Relaxed structures: Pm-3n W(110) on F-43m BN(110)

1 cell of W(110) on 4 of BN(110), with [001] along [1-10]; the film is strained by +1.4% and +1.4% in the plane and −0.9% along its normal. The learned potential PET-MAD placed the film on the substrate, for up to three pairs of terminations. DFT then relaxed up to 6 Å on each side of the interface, with the rest of the substrate held and the rest of the film rigid, and the same atoms of each slab alone.

The strained slab of Pm-3n W(110) alone (W32), relaxed in r2SCAN+rVV10:
32
Lattice="5.1061 0 0 0 7.2211 0 0 0 25.92" pbc="T T F"
W 3.829 0.145 6.565
W 1.276 1.288 6.565
W 3.829 2.577 7.176
W 1.276 6.077 7.176
W 1.276 3.398 8.074
W 3.829 5.256 8.074
W -0.001 0.716 9.029
W 2.552 0.716 9.029
W 3.829 3.416 9.822
W 1.276 5.239 9.822
W 1.276 2.527 10.741
W 3.829 6.128 10.741
W 3.83 1.624 11.626
W 1.275 7.029 11.628
W 2.555 4.329 12.503
W 5.104 4.325 12.507
W 1.277 1.623 13.381
W 3.829 7.033 13.383
W 3.828 2.523 14.269
W 1.278 6.132 14.271
W 1.274 3.412 15.161
W 3.829 5.242 15.161
W 0 0.716 16.028
W 2.553 0.717 16.026
W 3.83 3.379 16.893
W 1.276 5.273 16.893
W 1.284 2.471 17.873
W 3.828 6.179 17.872
W 3.837 1.542 18.622
W 1.272 7.105 18.624
W 0.009 4.326 19.308
W 2.561 4.323 19.311

The strained slab of Pm-3n W(110) alone (W32), relaxed in r2SCAN+rVV10:
32
Lattice="5.1061 0 0 0 7.2211 0 0 0 26.88" pbc="T T F"
W 2.646 2.282 6.602
W 0.054 2.737 7.344
W 2.834 5.085 7.47
W 3.854 0.352 8.227
W 1.333 0.382 8.301
W 0.035 4.885 8.877
W 2.591 3.113 8.964
W 0.009 2.167 9.927
W 2.563 5.774 9.947
W 2.557 1.286 10.803
W 5.097 6.648 10.782
W 1.276 3.983 11.673
W 3.844 3.98 11.674
W 0.003 1.262 12.551
W 2.554 6.672 12.553
W 2.554 2.162 13.439
W 0.003 5.771 13.441
W 0 3.058 14.328
W 2.556 4.875 14.326
W 1.282 0.369 15.215
W 3.829 0.365 15.217
W 2.552 3.027 16.078
W 5.105 4.897 16.05
W 0.004 2.17 16.922
W 2.556 5.798 16.941
W 0.006 6.707 17.883
W 2.559 1.266 17.999
W 1.288 3.995 18.569
W 3.841 3.994 18.57
W 0.015 1.468 19.378
W 2.56 6.396 19.543
W 0.008 5.909 20.236
